Relaxed structures: amorphous As27Ge18Te28.6Se26.4

A learned potential made each cell by melting and quenching, and set its density. DFT then relaxed only the atoms.

A cell of the glass (As22Ge14Se21Te23), relaxed in r2SCAN-D3:
80
Lattice="13.6655 0 0 0 13.6655 0 0 0 13.6655" pbc="T T T"
Se 10.951 5.263 0.209
Se 2.696 8.214 0.277
Te 5.611 1.633 0.47
Te 6.835 5.135 0.698
Te 1.926 1.194 0.929
Ge 11.733 1.41 1.129
Te 12.118 12.449 1.246
As 1.029 12.341 1.252
Ge 11.123 7.51 1.413
Ge 9.235 4.494 1.606
Ge 4.958 12.128 2.057
Se 9.654 2.157 2.272
Te 7.323 13.225 2.307
As 0.049 2.36 2.355
Ge 2.591 8.609 2.595
Te 13.221 6.576 2.91
Se 9.014 10.092 2.875
Te 4.93 9.737 3.038
As 3.765 0.213 3.42
Se 8.934 5.918 3.514
As 0.292 8.971 3.52
Te 3.329 6.412 3.777
Te 1.545 12.462 3.899
Te 6.344 2.704 4.067
As 13.346 0.68 4.218
As 10.194 12.881 4.257
As 8.007 11.72 4.362
As 10.355 9.135 4.608
As 11.013 2.681 4.85
Se 2.574 2.926 4.961
As 5.954 4.973 5.276
Se 11.428 11.16 5.436
Ge 9.613 4.756 5.463
Se 4.807 13.035 5.497
Se 0.794 8.762 5.873
Se 9.844 0.912 5.98
Se 8.412 8.887 6.043
Ge 0.796 1.886 6.102
Ge 2.844 7.487 6.092
As 6.308 1.099 6.235
Ge 4.069 3.967 6.572
Se 11.101 6.221 6.611
Se 12.692 3.486 6.695
As 7.667 4.295 6.945
Te 4.74 9.01 7.073
As 3.161 11.076 7.454
Ge 9.421 7.516 7.683
Se 4.998 2.253 7.937
Te 2.737 5.642 7.986
Te 1.626 0.839 8.318
Se 7.721 6.09 8.542
Se 7.591 12.746 8.798
Ge 11.728 2.872 8.917
Te 1.278 10.013 8.957
Te 9.23 2.281 9.104
Te 11.641 12.317 9.144
Ge 12.971 0.83 9.52
As 6.373 10.673 9.535
As 4.251 12.036 9.562
Te 10.612 8.713 9.695
Ge 9.494 13.497 9.986
Te 11.733 5.075 10.217
Se 1.254 7.013 10.843
Se 4.554 8.669 10.937
As 0.54 4.728 10.981
As 2.895 10.481 10.971
Te 3.403 3.084 11.187
Te 8.55 8.304 11.455
As 5.856 2.138 11.656
Se 13.386 1.211 11.829
Te 7.262 4.395 11.805
As 7.454 10.688 11.778
Se 9.587 -0.001 12.385
As 11.106 1.91 12.415
As 5.59 9.548 12.943
Te 4.785 12.268 13.125
Ge 0.659 7.234 13.161
Se 12.467 8.653 13.331
As 0.384 4.787 13.499
Te 3.028 4.338 13.648

A cell of the glass (As22Ge15Se21Te23), relaxed in r2SCAN-D3:
81
Lattice="13.7134 0 0 0 13.7134 0 0 0 13.7134" pbc="T T T"
Se 7.027 10.998 0.147
Te 8.695 0.966 0.212
Te 9.562 5.071 0.292
Se 2.666 5.878 0.359
Te 13.554 8.011 0.516
As 6.194 1.576 0.904
Se 5.229 8.667 1.169
As 3.876 3.999 1.351
As 7.286 5.192 1.589
Se 12.981 4.019 1.949
As 0.815 10.034 1.863
Se 0.536 13.691 1.924
Se 4.011 12.159 2.032
As 10.247 6.819 2.128
Ge 3.495 7.322 2.075
Te 11.072 12.182 2.091
As 2.876 0.566 2.187
Ge 12.635 6.356 2.383
As 8.661 9.44 2.552
As 12.433 10.216 3.23
As 8.741 11.852 3.226
As 6.477 8.397 3.272
Te 4.672 5.455 3.423
As 1.8 8.42 3.486
Te 7.878 3.504 3.579
Ge 9.513 5.5 4.126
Ge 0.394 13.539 4.328
Te 6.186 0.626 4.446
As 9.926 8.703 4.602
Te 5.598 10.376 4.743
Se 1.17 5.026 4.781
As 13.025 6.543 4.853
Te 2.858 0.384 4.967
Te 11.834 1.043 5.053
Se 11.492 4.687 5.19
As 13.603 11.209 5.156
As 3.133 9.611 5.259
Se 8.439 7.103 5.602
Te 9.286 11.121 5.834
Te 8.379 0.664 5.989
Ge 11.685 12.39 6.1
Se 4.055 7.586 6.252
Se 4.144 4.037 6.411
Ge 2.509 5.779 6.581
Se 7.522 4.294 7.671
Ge 7.519 1.977 8.097
Se 1.935 11.566 8.221
Se 11.863 13 8.406
Se 5.33 1.056 8.52
Ge 3.93 2.938 8.472
Te 11.818 3.581 8.555
Se 1.663 2.251 8.698
Te 0.976 6.136 8.666
Se 10.963 5.948 8.86
As 1.765 9.094 8.934
Se 13.028 9.272 9.089
Ge 13.527 11.573 9.247
Ge 8.774 5.18 9.503
Ge 9.718 10.388 9.837
Te 9.126 1.317 10.037
Te 5.499 10.227 10.005
Te 7.407 12.261 10.023
Te 7.213 7.099 10.115
As 1.657 4.083 10.279
Se 4.051 4.36 10.366
As 2.45 13.138 10.676
Ge 11.467 3.565 11.156
As 8.981 3.566 11.368
Se 0.293 12.38 11.421
Te 2.408 8.955 11.516
Te 9.049 8.553 11.593
Ge 3.723 11.206 11.596
Se 12.578 5.485 12.078
Te 10.737 11.447 12.165
As 5.263 0.648 12.528
Ge 8.388 12.438 12.564
Te 12.54 1.777 12.692
Te 2.687 1.098 12.828
As 0.185 3.933 13.459
Ge 4.933 12.134 13.551
As 5.996 3.876 13.697

A cell of the glass (As22Ge15Se22Te23), relaxed in r2SCAN-D3:
82
Lattice="13.7721 0 0 0 13.7721 0 0 0 13.7721" pbc="T T T"
Se 8.401 7.813 0.141
Te 6.588 11.164 0.086
Te 8.869 0.704 0.319
Te 3.75 2.956 0.361
As 12.063 6.361 0.4
As 7.755 4.121 0.478
Te 12.02 9.111 0.819
Se 0.874 1.586 1.263
As 5.081 7.27 1.26
Ge 12.19 1.578 1.4
As 7.06 2.037 1.622
Se 3.428 12.354 1.634
Ge 9.525 9.123 1.831
Te 11.973 12.58 1.967
As 13.493 5.258 2.156
Te 7.127 5.86 2.345
Te 2.98 6.055 2.269
As 7.908 10.966 2.293
Ge 9.373 12.968 2.348
As 1.567 13.501 2.844
As 1.782 8.209 3.179
As 12.271 3.431 3.256
As 3.444 1.167 3.647
Ge 8.273 2.373 3.746
As 13.293 7.251 3.738
Te 9.967 4.416 3.942
Se 9.551 8.161 4.041
Se 5.018 9.257 4.15
Se 9.323 0.326 4.436
Ge 5.756 5.012 4.723
Te 2.375 3.198 4.824
Se 2.233 11.596 4.908
Se 6.358 2.628 5.09
Te 12.354 10.717 5.162
Ge 3.132 8.252 5.272
As 8.583 10.007 5.312
Te 13.253 0.638 5.518
Se 5.99 12.725 5.556
Ge 3.739 13.432 5.567
Se 0.105 6.509 5.947
As 6.417 8.989 6.079
Te 7.826 5.877 6.359
Se 3.677 6.184 6.398
As 0.376 12.136 6.417
As 1.118 2.212 6.894
As 11.675 6.548 6.959
Se 2.637 9.448 7.332
As 5.817 11.093 7.348
Te 11.523 3.957 7.366
As 9.173 9.274 7.642
Te 2.918 0.554 7.838
Te 11.668 10.012 7.995
Te 8.391 1.844 8.103
Ge 3.536 7.491 8.393
Se 7.959 11.265 8.446
As 10.166 13.683 8.496
Ge 6.66 5.838 8.653
Se 5.091 4.044 8.864
Se 12.402 0.829 9.054
Se 5.674 7.928 9.345
Ge 12.339 6.789 9.37
Se 2.24 6.159 9.856
Te 12.412 4.26 9.979
Te 8.663 5.533 10.272
As 0.57 7.839 10.351
As 8.581 2.931 10.475
Te 11.068 8.681 10.68
Te 1.614 2.153 10.754
Ge 6.167 3.077 10.763
Se 9.649 13.353 10.86
Se 5.524 0.819 11.053
Ge 11.86 0.349 11.313
Ge 3.496 1.149 12.228
Te 8.325 9.702 12.192
Se 13.078 12.288 12.15
Te 0.506 6.487 12.674
Se 11.87 2.333 12.781
Se 5.106 6.521 12.768
Ge 5.668 4.231 12.917
Ge 0.694 3.288 13.003
Te 2.899 12.474 12.967
As 11.137 11.722 13.428

A cell of the glass (As22Ge14Se21Te23), relaxed in r2SCAN-D3:
80
Lattice="13.6655 0 0 0 13.6655 0 0 0 13.6655" pbc="T T T"
As 6.682 6.822 0.141
As 12.348 9.657 0.222
Ge 5.518 12.029 0.258
Ge 6.845 3.191 0.379
Ge 11.956 7.219 0.542
Te 10.605 13.161 0.462
As 3.695 0.024 0.677
Ge 5.493 8.862 1.056
Se 7.179 0.956 1.635
Se 13.465 5.907 1.906
Se 9.966 6.812 1.871
Se 2.173 12.244 1.911
As 0.308 0.118 2.012
Te 6.67 10.83 2.266
Te 4.054 7.279 2.531
Se 6.166 4.298 2.551
Se 10.767 3.145 2.829
Te 1.269 2.343 3.028
Ge 11.453 5.449 3.124
Te 10.249 12.646 3.311
Ge 6.47 2.171 3.467
Te 1.962 8.296 4.021
Se 4.562 0.918 4.148
Se 13.357 10.714 4.108
As 12.693 13.015 4.129
Te 9.729 9.435 4.826
Se 8.035 5.548 5.087
Te 10.509 2.446 5.227
Te 1.751 5.431 5.217
Se 11.869 6.041 5.401
As 7.92 2.163 5.56
Te 4.456 5.277 5.63
Te 1.37 2.36 5.777
Ge 9.695 7.054 5.921
Se 6.132 8.439 6.097
As 2.752 9.693 6.18
As 3.99 1.776 6.293
Ge 0.39 10.513 6.416
Te 7.612 13.339 6.488
As 7.396 4.183 7.049
Ge 10.595 10.352 7.125
As 11.011 12.842 7.173
Se 3.672 13.302 7.393
Te 0.078 12.859 7.492
As 4.881 6.973 7.599
As 2.491 7.756 7.7
As 12.578 9.003 7.743
Te 6.592 10.219 7.827
Se 9.411 3.892 8.238
Te 9.407 7.229 8.543
As 5.829 13.25 8.461
Se 12.286 2.183 8.569
As 8.97 9.741 8.906
Se 13.432 5.582 9.115
Te 2.713 3.059 9.267
Se 10.191 12.78 9.563
Te 6.247 1.864 9.736
Se 3.011 8.843 9.815
Ge 0.219 3.382 9.875
As 13.085 10.288 9.863
Te 6.204 5.011 10.323
Ge 11.27 1.045 10.395
Ge 8.885 5.008 10.464
Ge 0.88 8.624 10.889
Ge 4.017 1.901 11.251
As 0.389 6.251 11.332
As 5.944 7.359 11.528
Te 11.175 9.554 11.523
Te 13.28 0.443 11.91
Te 9.671 2.58 11.873
Se 3.192 13.417 11.927
As 11.652 6.155 12.003
As 0.133 2.947 12.3
Se 8.125 7.989 12.312
Se 6.98 13.116 12.364
As 9.047 11.862 12.647
Se 4.582 10.057 12.866
As 11.652 3.869 13.138
Te 1.232 9.624 13.262
Te 4.201 3.375 13.352

A cell of the glass (As22Ge15Se22Te24), relaxed in r2SCAN-D3:
83
Lattice="13.8392 0 0 0 13.8392 0 0 0 13.8392" pbc="T T T"
Te 11.317 1.327 0.149
Te 12.206 7.498 0.147
Te 8.444 5.774 0.361
Se 7.732 1.659 0.718
As 13.803 1.903 0.826
Ge 5.442 0.97 1.041
As 3.995 4.205 0.968
Se 1.805 12.9 1.049
Ge 6.496 7.29 1.147
Te 1.53 5.86 1.648
Se 5.642 12.538 1.7
As 13.816 8.014 2.142
Se 4.072 2.323 2.436
Ge 13.632 3.936 2.414
Se 5.233 5.627 2.419
Ge 10.569 0.428 2.522
Te 11.204 4.829 2.499
Ge 3.43 12.054 2.488
Se 7.456 8.78 2.724
Te 3.304 9.506 2.773
As 8.718 2.097 2.907
As 11.738 10.607 2.915
Te 9.481 11.932 2.879
Te 12.901 0.412 3.72
Ge 12.297 6.872 3.706
Ge 5.505 9.204 4.112
Se 7.339 0.718 4.274
As 3.111 6.031 4.306
Te 10.817 8.814 4.616
Se 2.921 13.133 4.587
As 12.926 11.85 4.714
Te 0.357 3.699 5.025
Se 8.155 4.339 5.356
Se 1.527 7.498 5.402
Se 6.264 11.131 5.366
Te 5.07 7.231 5.71
As 13.438 6.093 5.757
Ge 7.294 2.222 6.137
As 10.35 4.429 6.323
Ge 4.212 12.04 6.286
As 10.671 1.942 6.374
Te 10.99 12.212 6.462
Te 4.806 2.503 6.799
Te 8.469 7.19 7.141
As 0.35 0.003 7.328
Se 3.468 10.03 7.375
Se 8.805 1.38 7.792
Se 13.63 9.99 7.761
Ge 4.383 0.16 7.896
Ge 12.502 1.708 8.089
Te 3.049 6.071 8.398
As 12.72 12.099 8.449
As 9.741 5.394 8.564
Se 13.334 3.86 8.746
Te 8.901 9.422 8.873
As 1.784 10.318 9.065
Te 2.128 0.444 9.213
As 7.705 4.177 9.263
Se 6.17 0.028 9.496
Te 6.309 9.711 9.778
As 2.384 8.016 10.121
Se 11.711 1.052 10.279
Se 0.212 7.087 10.451
Te 4.231 4.885 10.557
As 6.64 5.974 10.635
Te 9.957 7.62 10.828
Ge 12.474 3.22 10.887
Te 9.096 12.47 10.96
As 8.762 3.147 11.284
Ge 5.377 13.139 11.637
Se 3.876 11.35 11.65
Se 10.679 4.574 11.786
As 13.278 8.853 11.949
Ge 7.065 9.876 12.294
As 6.968 4.387 12.54
Te 0.584 3.419 12.574
Ge 1.61 11.944 12.586
Se 4.614 1.303 12.669
Te 10.748 11.242 12.759
As 7.334 12.294 12.871
As 9.343 9.016 12.97
Te 1.693 9.311 13.157
Se 5.35 8.458 13.276

A cell of the glass (As22Ge15Se22Te24), relaxed in r2SCAN-D3:
83
Lattice="13.8392 0 0 0 13.8392 0 0 0 13.8392" pbc="T T T"
Te 7.737 7.383 0.102
Se 4.973 4.186 0.198
Te 9.869 10.316 0.189
Se 0.085 11.36 0.31
As 8.488 3.302 0.947
Se 13.44 4.32 1.108
Ge 0.666 9.234 1.218
Te 11.162 0.257 1.446
Ge 11.849 11.582 1.419
Te 6.152 2.181 1.469
Te 3.253 9.167 1.474
As 0.645 0.905 1.614
As 3.081 1.526 1.819
Te 10 6.649 2.777
As 0.213 2.961 3.031
Ge 8.303 4.653 2.984
Se 7.753 11.836 3.118
Se 2.595 3.367 3.266
Te 3.395 13.17 3.307
Se 6.28 5.909 3.41
As 8.252 1.206 3.49
Ge 13.659 9.043 3.531
Se 11.848 10.653 3.599
Te 2.997 7.896 3.916
As 10.472 0.275 4.01
Te 13.073 6.517 4.303
As 8.619 10.091 4.468
As 6.721 13.482 4.627
Te 11.087 2.737 4.761
As 8.514 3.168 4.966
As 1.588 9.874 4.993
Ge 7.239 6.894 5.395
Te 9.867 6.855 5.512
Te 6.405 9.367 5.604
Ge 3.097 0.343 5.669
Se 0.891 1.219 5.983
As 0.003 12.798 6.034
Te 4.904 2.175 6.164
Se 0.839 6.452 6.284
Ge 9.495 11.587 6.399
As 4.334 5.794 6.562
Se 12.304 9.311 6.76
Se 7.626 13.04 6.776
Te 3.561 12.001 7.027
As 0.79 8.801 7.132
Se 6.594 5.608 7.309
Te 11.625 13.009 7.41
As 3.268 3.727 7.456
Se 3.469 7.404 8.146
Ge 1.061 11.772 8.109
Te 8.974 10.191 8.607
Ge 11.39 9.326 8.962
Te 10.55 3.669 9.183
Se 0.456 3.928 9.345
Te 9.91 1.081 9.429
Se 11.242 6.968 9.372
Se 4.255 3.606 9.631
Te 5.215 13.238 9.667
Se 1.108 13.633 9.755
As 4.729 7.038 10.185
As 4.966 9.597 10.239
Te 2.461 10.001 10.7
Ge 2.286 4.202 10.843
As 12.667 10.336 10.846
Ge 2.932 12.588 10.776
As 12.511 4.064 10.977
Se 7.462 4.977 11.168
Se 11.562 12.384 11.177
As 7.986 7.338 11.297
Ge 9.219 11.611 11.481
As 10.377 6.841 11.613
As 5.954 0.591 11.919
Te 2.779 6.555 11.891
Te 8.588 0.483 12.035
Se 12.331 1.921 12.041
Se 2.289 2.47 12.45
Ge 11.473 8.895 12.463
Te 5.97 10.183 12.648
Se 3.096 12.948 13.175
Ge 7.145 4.907 13.52
As 5.427 12.611 13.52
Ge 0.21 2.461 13.606
Te 13.166 7.427 13.724
